Relaxed structures: Cmcm LaRh(010) on Pbam Ca2SnO4(010)

6 cells of LaRh(010) on 5 of Ca2SnO4(010), with [20-1] along [10-2]; the film is strained by −0.1% and −3.6% in the plane and +3.0% along its normal. The learned potential PET-MAD placed the film on the substrate, for up to three pairs of terminations. DFT then relaxed up to 6 Å on each side of the interface, with the rest of the substrate held and the rest of the film rigid, and the same atoms of each slab alone.

The interface (40 Ca, 24 La, 80 O, 24 Rh and 20 Sn atoms), relaxed in r2SCAN+rVV10:
188
Lattice="-6.5358 5.7479 0 -9.8038 -5.7479 0 0 0 43.2" pbc="T T F"
Ca -9.803 -3.573 7.273
Ca -6.535 -3.573 7.273
O -14.706 0.706 7.271
O -11.438 0.706 7.271
O -8.17 0.706 7.271
O -4.902 0.706 7.271
O -1.634 0.706 7.271
Ca -9.803 2.175 7.273
Ca -6.535 2.175 7.273
Ca -3.267 2.175 7.273
O -11.438 -2.159 8.25
O -8.17 -2.159 8.25
O -4.902 -2.159 8.25
O -8.17 3.589 8.25
O -4.902 3.589 8.25
Ca -13.071 -0.454 8.399
Ca -9.803 -0.454 8.399
Ca -6.535 -0.454 8.399
Ca -3.267 -0.454 8.399
Ca -6.535 5.294 8.399
O -9.804 -4.192 9.719
O -13.072 1.556 9.719
O -9.804 1.556 9.719
O -6.537 1.556 9.719
O -3.269 1.556 9.719
Sn -11.438 -2.888 10.155
Sn -8.17 -2.888 10.155
Sn -11.438 2.86 10.155
Sn -8.17 2.86 10.155
Sn -4.902 2.86 10.155
O -13.072 -1.583 10.629
O -9.804 -1.583 10.629
O -6.536 -1.583 10.629
O -3.268 -1.583 10.629
O -6.536 4.165 10.629
Ca -9.804 -5.345 11.912
Ca -13.072 0.403 11.912
Ca -9.804 0.403 11.912
Ca -6.536 0.403 11.912
Ca -3.268 0.403 11.912
O -11.438 -3.66 12.023
O -8.17 -3.66 12.023
O -11.438 2.088 12.023
O -8.17 2.088 12.023
O -4.902 2.088 12.023
O -14.706 -0.786 13.123
O -11.438 -0.786 13.123
O -8.17 -0.786 13.123
O -4.902 -0.786 13.123
O -1.634 -0.786 13.123
Ca -13.072 -2.471 13.234
Ca -9.804 -2.471 13.234
Ca -6.536 -2.471 13.234
Ca -9.804 3.277 13.234
Ca -6.536 3.277 13.234
O -9.804 -4.443 14.518
O -13.072 1.305 14.518
O -9.804 1.305 14.518
O -6.536 1.305 14.518
O -3.268 1.305 14.518
Sn -14.706 0 14.993
Sn -11.438 0 14.993
Sn -8.17 0 14.993
Sn -4.902 0 14.993
Sn -1.634 0 14.993
O -13.072 -1.305 15.468
O -9.804 -1.305 15.468
O -6.536 -1.305 15.468
O -3.268 -1.305 15.468
O -6.536 4.443 15.468
Ca -9.804 -3.277 16.752
Ca -6.536 -3.277 16.752
Ca -9.804 2.471 16.752
Ca -6.536 2.471 16.752
Ca -3.268 2.471 16.752
O -14.706 0.786 16.864
O -11.438 0.786 16.864
O -8.17 0.786 16.864
O -4.902 0.786 16.864
O -1.634 0.786 16.864
O -11.438 -2.088 17.963
O -8.17 -2.088 17.963
O -4.902 -2.088 17.963
O -8.17 3.66 17.963
O -4.902 3.66 17.963
Ca -13.072 -0.403 18.075
Ca -9.804 -0.403 18.075
Ca -6.536 -0.403 18.075
Ca -3.268 -0.403 18.075
Ca -6.536 5.345 18.075
O -9.804 -4.179 19.358
O -13.072 1.569 19.358
O -9.804 1.569 19.358
O -6.536 1.569 19.358
O -3.268 1.569 19.358
Sn -11.438 -2.874 19.833
Sn -8.17 -2.874 19.833
Sn -4.902 -2.874 19.833
Sn -8.17 2.874 19.833
Sn -4.902 2.874 19.833
O -13.058 -1.573 20.29
O -6.532 -1.557 20.326
O -3.266 -1.569 20.323
O -9.815 -1.549 20.311
O -6.534 4.168 20.311
Ca -9.775 -5.321 21.6
Ca -13.074 0.431 21.579
Ca -6.526 0.386 21.631
Ca -3.214 0.387 21.609
O -11.403 -3.64 21.715
O -8.206 -3.597 21.704
Ca -9.828 0.392 21.662
O -8.172 2.043 21.672
O -4.857 2.03 21.673
O -11.461 2.106 21.698
O -14.617 -0.9 22.646
Ca -6.526 3.238 22.729
O -1.56 -0.762 22.773
Ca -9.799 3.308 22.81
Ca -13.046 -2.558 22.915
Ca -6.579 -2.376 22.937
O -4.906 -0.717 22.929
Ca -9.852 -2.448 23.044
O -11.523 -0.783 22.994
O -8.233 -0.69 22.979
O -13.28 1.335 23.906
O -9.855 1.326 24.016
O -9.587 -4.62 24.235
O -6.383 1.34 24.179
O -2.975 1.252 24.226
Sn -14.615 -0.325 24.534
Sn -11.599 0.453 24.65
O -3.178 -1.55 24.847
Sn -1.472 -0.237 24.765
Sn -4.652 0.11 24.779
Sn -8.092 0.339 24.775
O -6.433 4.142 24.762
O -7.094 -1.666 25.227
O -13.696 -2.127 25.365
O -10.27 -2.114 25.567
La -8.382 -3.469 26.044
La -12.125 -3.373 26.456
La -5.969 2.833 26.563
Rh -13.212 -0.203 26.749
La -9.699 3.44 26.952
La -6.497 -1.166 27.42
La -10.317 -0.486 27.362
Rh -1.101 -0.394 27.438
Rh -4.37 0.486 27.448
Rh -8.131 1.115 27.416
Rh -12.178 1.979 27.877
Rh -9.125 -2.579 28.64
Rh -7.649 3.058 29.402
Rh -12.556 -0.094 29.546
Rh -3.877 2.229 29.502
Rh -10.01 -4.792 29.571
Rh -4.801 -1.704 29.821
Rh -8.489 -0.337 29.88
La -5.26 4.565 29.956
La -2.482 -0.247 30.134
La -6.128 0.882 30.298
La -10.097 1.672 30.324
La -7.26 -3.327 30.359
La -11.303 -2.241 30.426
La -9.822 -4.589 32.922
La -4.92 -1.715 32.922
La -8.733 -0.757 32.922
La -12.546 0.201 32.922
La -3.831 2.117 32.922
La -7.644 3.075 32.922
Rh -7.367 -3.152 33.473
Rh -11.18 -2.193 33.473
Rh -2.465 -0.278 33.473
Rh -6.278 0.68 33.473
Rh -10.091 1.639 33.473
Rh -5.189 4.512 33.473
Rh -6.827 -1.235 35.539
Rh -10.64 -0.277 35.539
Rh -14.452 0.681 35.539
Rh -1.925 1.64 35.539
Rh -5.738 2.598 35.539
Rh -9.55 3.556 35.539
La -9.275 -2.672 36.125
La -13.088 -1.714 36.125
La -4.374 0.202 36.125
La -8.186 1.16 36.125
La -11.999 2.118 36.125
La -7.097 4.992 36.125

The strained slab of Cmcm LaRh(010) alone (24 La and 24 Rh atoms), relaxed in r2SCAN+rVV10:
48
Lattice="-6.5358 5.7479 0 -9.8038 -5.7479 0 0 0 22.4" pbc="T T F"
La -11.565 -4.129 6.599
La -6.661 -1.256 6.599
La -10.474 -0.297 6.599
La -14.288 0.661 6.598
La -5.572 2.578 6.599
La -9.384 3.535 6.599
Rh -9.119 -2.685 7.249
Rh -12.933 -1.734 7.249
Rh -4.214 0.183 7.248
Rh -8.03 1.147 7.248
Rh -11.847 2.1 7.248
Rh -6.937 4.978 7.249
Rh -9.659 -4.604 9.246
Rh -4.758 -1.734 9.246
Rh -8.569 -0.771 9.246
Rh -12.383 0.182 9.245
Rh -3.669 2.098 9.247
Rh -7.48 3.06 9.246
La -7.209 -3.169 9.868
La -11.021 -2.211 9.868
La -14.834 -1.253 9.869
La -2.307 -0.295 9.869
La -6.119 0.663 9.868
La -9.932 1.621 9.868
La -9.66 -4.607 12.487
La -4.758 -1.733 12.487
La -8.571 -0.775 12.487
La -12.383 0.183 12.487
La -3.669 2.099 12.487
La -7.481 3.057 12.487
Rh -7.205 -3.169 13.038
Rh -11.018 -2.211 13.038
Rh -14.83 -1.253 13.038
Rh -2.303 -0.295 13.038
Rh -6.116 0.663 13.038
Rh -9.928 1.621 13.038
Rh -11.567 -4.126 15.104
Rh -6.665 -1.252 15.104
Rh -10.477 -0.294 15.104
Rh -14.29 0.664 15.104
Rh -5.576 2.58 15.104
Rh -9.388 3.538 15.104
La -9.113 -2.69 15.69
La -12.926 -1.732 15.69
La -4.211 0.184 15.69
La -8.024 1.142 15.69
La -11.836 2.1 15.69
La -6.934 4.974 15.69

The interface (40 Ca, 24 La, 80 O, 24 Rh and 20 Sn atoms), relaxed in r2SCAN+rVV10:
188
Lattice="-6.5358 5.7479 0 -9.8038 -5.7479 0 0 0 43.2" pbc="T T F"
O -11.44 -1.869 6.93
O -8.172 -1.869 6.93
O -4.905 -1.869 6.93
O -8.172 3.879 6.93
O -4.905 3.879 6.93
Ca -13.074 -0.511 7.167
Ca -9.806 -0.511 7.167
Ca -6.538 -0.511 7.167
Ca -3.27 -0.511 7.167
Ca -6.538 5.237 7.167
O -9.804 -4.233 8.235
O -13.072 1.515 8.235
O -9.804 1.515 8.235
O -6.536 1.515 8.235
O -3.268 1.515 8.235
Sn -11.438 -2.897 8.665
Sn -8.17 -2.897 8.665
Sn -11.438 2.851 8.665
Sn -8.17 2.851 8.665
Sn -4.902 2.851 8.665
O -13.072 -1.609 9.246
O -9.804 -1.609 9.246
O -6.537 -1.609 9.246
O -3.268 -1.609 9.246
O -6.537 4.139 9.246
Ca -9.803 -5.338 10.487
O -11.438 -3.673 10.547
O -8.17 -3.673 10.547
Ca -13.071 0.41 10.487
Ca -9.803 0.41 10.487
Ca -6.535 0.41 10.487
Ca -3.267 0.41 10.487
O -11.438 2.075 10.547
O -8.17 2.075 10.547
O -4.902 2.075 10.547
O -14.707 -0.788 11.664
O -11.439 -0.788 11.664
O -8.171 -0.788 11.664
O -4.903 -0.788 11.664
O -1.635 -0.788 11.664
Ca -13.072 -2.471 11.761
Ca -9.804 -2.471 11.761
Ca -6.536 -2.471 11.761
Ca -9.804 3.277 11.761
Ca -6.536 3.277 11.761
O -9.804 -4.443 13.044
O -13.072 1.305 13.044
O -9.804 1.305 13.044
O -6.536 1.305 13.044
O -3.268 1.305 13.044
Sn -14.706 0 13.519
Sn -11.438 0 13.519
Sn -8.17 0 13.519
Sn -4.902 0 13.519
Sn -1.634 0 13.519
O -13.072 -1.305 13.995
O -9.804 -1.305 13.995
O -6.536 -1.305 13.995
O -3.268 -1.305 13.995
O -6.536 4.443 13.995
Ca -9.804 -3.277 15.278
Ca -6.536 -3.277 15.278
Ca -9.804 2.471 15.278
Ca -6.536 2.471 15.278
Ca -3.268 2.471 15.278
O -14.706 0.786 15.39
O -11.438 0.786 15.39
O -8.17 0.786 15.39
O -4.902 0.786 15.39
O -1.634 0.786 15.39
O -11.438 -2.088 16.489
O -8.17 -2.088 16.489
O -4.902 -2.088 16.489
O -8.17 3.66 16.489
O -4.902 3.66 16.489
Ca -13.072 -0.403 16.601
Ca -9.804 -0.403 16.601
Ca -6.536 -0.403 16.601
Ca -3.268 -0.403 16.601
Ca -6.536 5.345 16.601
O -9.804 -4.179 17.884
O -13.072 1.569 17.884
O -9.804 1.569 17.884
O -6.536 1.569 17.884
O -3.268 1.569 17.884
Sn -11.438 -2.874 18.359
Sn -8.17 -2.874 18.359
Sn -4.902 -2.874 18.359
Sn -8.17 2.874 18.359
Sn -4.902 2.874 18.359
O -13.072 -1.569 18.835
O -9.804 -1.569 18.835
O -6.536 -1.569 18.835
O -3.268 -1.569 18.835
O -6.536 4.179 18.835
Ca -9.808 -5.343 20.115
Ca -13.066 0.416 20.103
Ca -9.784 0.413 20.136
Ca -6.527 0.4 20.145
Ca -3.273 0.407 20.147
O -11.437 -3.665 20.219
O -8.159 -3.65 20.221
O -11.429 2.102 20.223
O -8.163 2.091 20.227
O -4.909 2.078 20.224
O -14.709 -0.788 21.266
O -11.414 -0.8 21.275
O -1.642 -0.77 21.342
Ca -13.075 -2.463 21.356
Ca -9.788 -2.472 21.393
Ca -6.518 -2.465 21.415
O -8.13 -0.793 21.389
O -4.917 -0.765 21.426
Ca -9.8 3.315 21.386
Ca -6.54 3.283 21.416
O -9.811 1.288 22.644
O -9.767 -4.468 22.66
O -13.054 1.288 22.658
O -3.254 1.299 22.713
O -6.547 1.303 22.769
Sn -14.705 -0.052 23.152
Sn -11.447 -0.064 23.152
Sn -1.602 0.001 23.235
Sn -8.164 0.006 23.26
Sn -4.88 0.064 23.312
O -13.084 -1.373 23.497
O -9.78 -1.338 23.638
O -6.542 4.387 23.58
O -3.249 -1.287 23.695
O -6.481 -1.265 23.87
Ca -9.947 2.418 24.657
Ca -3.154 2.529 24.742
Ca -6.486 -3.401 24.806
Ca -9.627 -3.282 24.788
Ca -6.645 2.523 24.907
O -14.631 0.807 24.959
O -11.424 0.754 24.978
O -1.533 1.01 24.997
O -8.3 0.934 25.078
O -4.932 1.106 25.134
La -6.237 -0.787 26.881
La -9.977 -0.252 26.878
La -13.812 0.227 27.163
La -10.922 -4.738 27.399
Rh -8.453 -2.804 27.633
Rh -12.127 -2.091 27.73
Rh -11.377 2.214 27.703
La -4.611 2.239 27.701
La -9.038 3.331 27.799
Rh -6.414 4.274 28.034
Rh -7.226 1.181 28.211
Rh -3.627 -0.095 28.467
Rh -11.73 0.03 29.63
Rh -8.98 -4.968 29.837
Rh -8.008 -0.962 29.805
Rh -4.216 -2.087 30.213
Rh -2.883 1.965 30.187
La -6.655 -3.381 30.298
Rh -6.812 2.843 30.321
La -10.272 -2.391 30.35
La -14.086 -1.425 30.655
La -9.363 1.31 30.677
La -1.619 -0.521 30.812
La -5.529 0.389 30.767
La -9.012 -4.837 33.27
La -4.11 -1.963 33.27
La -7.923 -1.005 33.27
La -11.736 -0.048 33.27
La -3.021 1.869 33.27
La -6.834 2.826 33.27
Rh -6.557 -3.4 33.821
Rh -10.37 -2.442 33.821
Rh -14.183 -1.484 33.821
Rh -1.655 -0.526 33.821
Rh -5.468 0.432 33.821
Rh -9.281 1.39 33.821
Rh -10.919 -4.357 35.887
Rh -6.017 -1.483 35.887
Rh -9.83 -0.525 35.887
Rh -13.642 0.433 35.887
Rh -4.928 2.349 35.887
Rh -8.741 3.307 35.887
La -8.466 -2.921 36.473
La -12.278 -1.963 36.473
La -3.564 -0.047 36.473
La -7.376 0.911 36.473
La -11.189 1.869 36.473
La -6.287 4.743 36.473

The interface (40 Ca, 24 La, 80 O, 24 Rh and 20 Sn atoms), relaxed in r2SCAN+rVV10:
188
Lattice="-6.5358 5.7479 0 -9.8038 -5.7479 0 0 0 43.2" pbc="T T F"
O -9.804 -4.664 6.86
O -13.072 1.084 6.86
O -9.804 1.084 6.86
O -6.536 1.084 6.86
O -3.268 1.084 6.86
Sn -14.707 -0.036 7.471
Sn -11.439 -0.036 7.471
Sn -8.171 -0.036 7.471
Sn -4.903 -0.036 7.471
Sn -1.635 -0.036 7.471
O -13.072 -1.327 7.839
O -9.804 -1.327 7.839
O -6.536 -1.327 7.839
O -3.268 -1.327 7.839
O -6.536 4.421 7.839
Ca -9.804 -3.281 9.041
Ca -6.536 -3.281 9.041
Ca -9.804 2.467 9.041
Ca -6.536 2.467 9.041
Ca -3.268 2.467 9.041
O -14.707 0.795 9.296
O -11.439 0.795 9.296
O -8.171 0.795 9.296
O -4.904 0.795 9.296
O -1.635 0.795 9.296
O -11.44 -2.093 10.307
O -8.172 -2.093 10.307
O -4.904 -2.093 10.307
O -8.172 3.655 10.307
O -4.904 3.655 10.307
Ca -13.073 -0.406 10.493
Ca -9.805 -0.406 10.493
Ca -6.537 -0.406 10.493
Ca -3.269 -0.406 10.493
Ca -6.537 5.342 10.493
O -9.804 -4.179 11.739
O -13.072 1.569 11.739
O -9.804 1.569 11.739
O -6.536 1.569 11.739
O -3.268 1.569 11.739
Sn -11.438 -2.874 12.181
Sn -8.17 -2.874 12.181
Sn -4.902 -2.874 12.181
Sn -8.17 2.874 12.181
Sn -4.902 2.874 12.181
O -13.072 -1.569 12.656
O -9.804 -1.569 12.656
O -6.536 -1.569 12.656
O -3.268 -1.569 12.656
O -6.536 4.179 12.656
Ca -9.804 -5.345 13.94
Ca -13.072 0.403 13.94
Ca -9.804 0.403 13.94
Ca -6.536 0.403 13.94
Ca -3.268 0.403 13.94
O -11.438 -3.66 14.052
O -8.17 -3.66 14.052
O -11.438 2.088 14.052
O -8.17 2.088 14.052
O -4.902 2.088 14.052
O -14.706 -0.786 15.151
O -11.438 -0.786 15.151
O -8.17 -0.786 15.151
O -4.902 -0.786 15.151
O -1.634 -0.786 15.151
Ca -13.072 -2.471 15.262
Ca -9.804 -2.471 15.262
Ca -6.536 -2.471 15.262
Ca -9.804 3.277 15.262
Ca -6.536 3.277 15.262
O -9.804 -4.443 16.546
O -13.072 1.305 16.546
O -9.804 1.305 16.546
O -6.536 1.305 16.546
O -3.268 1.305 16.546
Sn -14.706 0 17.021
Sn -11.438 0 17.021
Sn -8.17 0 17.021
Sn -4.902 0 17.021
Sn -1.634 0 17.021
O -13.072 -1.305 17.497
O -9.804 -1.305 17.497
O -6.536 -1.305 17.497
O -3.268 -1.305 17.497
O -6.536 4.443 17.497
Ca -9.804 -3.277 18.78
Ca -6.536 -3.277 18.78
Ca -9.804 2.471 18.78
Ca -6.536 2.471 18.78
Ca -3.268 2.471 18.78
O -14.706 0.786 18.892
O -11.438 0.786 18.892
O -8.17 0.786 18.892
O -4.902 0.786 18.892
O -1.634 0.786 18.892
O -11.444 -2.089 20.001
O -8.181 -2.083 19.998
O -4.902 -2.084 19.982
O -8.164 3.66 19.979
O -4.893 3.656 19.97
Ca -13.073 -0.403 20.075
Ca -9.81 -0.402 20.083
Ca -6.538 -0.402 20.087
Ca -3.263 -0.401 20.097
Ca -6.532 5.344 20.081
O -9.825 -4.166 21.403
O -13.099 1.593 21.372
O -9.801 1.573 21.373
O -6.516 1.561 21.358
O -3.245 1.563 21.387
Sn -4.9 -2.861 21.838
Sn -4.888 2.832 21.811
Sn -8.154 2.853 21.826
Sn -11.454 -2.869 21.87
Sn -8.188 -2.844 21.865
O -13.094 -1.56 22.327
O -6.534 -1.555 22.336
O -3.25 -1.576 22.328
O -9.833 -1.547 22.338
O -6.511 4.161 22.308
Ca -13.118 0.481 23.515
Ca -9.878 -5.312 23.558
Ca -9.793 0.423 23.599
Ca -6.475 0.379 23.693
Ca -3.239 0.363 23.736
O -11.441 2.097 23.696
O -8.104 2.062 23.693
O -4.859 2.1 23.712
O -11.491 -3.588 23.798
O -8.228 -3.591 23.756
Ca -13.178 -2.144 24.743
Ca -6.448 3.464 24.672
Ca -6.534 -2.373 24.84
Ca -9.87 -2.223 24.846
O -14.773 -0.508 24.816
Ca -9.728 3.312 24.761
O -1.581 -0.834 24.87
O -8.15 -0.675 24.9
O -11.523 -0.579 24.867
O -4.834 -0.818 24.97
La -8.713 -4.968 27.034
La -11.688 0.202 27.145
La -8.05 -0.262 27.237
La -4.516 -0.961 27.38
La -7.457 3.483 27.683
Rh -6.672 -2.946 27.807
Rh -9.672 2.102 27.814
La -2.694 2.276 27.755
Rh -10.161 -2.23 27.9
Rh -5.563 1.493 27.98
Rh -14.297 -1.447 28.062
Rh -1.647 0.067 28.506
Rh -9.934 -0.036 29.833
Rh -6.176 -0.855 29.931
Rh -13.681 0.783 29.868
Rh -8.975 3.765 30.202
Rh -10.927 -3.755 30.312
Rh -5.048 2.831 30.263
La -8.477 -2.437 30.42
La -11.378 2.339 30.441
La -12.327 -1.416 30.71
La -7.562 1.399 30.688
La -3.728 0.48 30.818
La -6.306 5.245 30.78
La -11.03 -3.852 33.312
La -6.128 -0.978 33.312
La -9.94 -0.02 33.312
La -13.753 0.938 33.312
La -5.038 2.854 33.312
La -8.851 3.812 33.312
Rh -8.575 -2.414 33.863
Rh -12.387 -1.456 33.863
Rh -3.673 0.46 33.863
Rh -7.485 1.418 33.863
Rh -11.298 2.376 33.863
Rh -6.396 5.25 33.863
Rh -9.124 -4.329 35.929
Rh -4.222 -1.455 35.929
Rh -8.034 -0.497 35.929
Rh -11.847 0.461 35.929
Rh -3.133 2.377 35.929
Rh -6.945 3.335 35.929
La -6.67 -2.893 36.515
La -10.483 -1.935 36.515
La -14.295 -0.977 36.515
La -1.768 -0.019 36.515
La -5.581 0.939 36.515
La -9.393 1.897 36.515
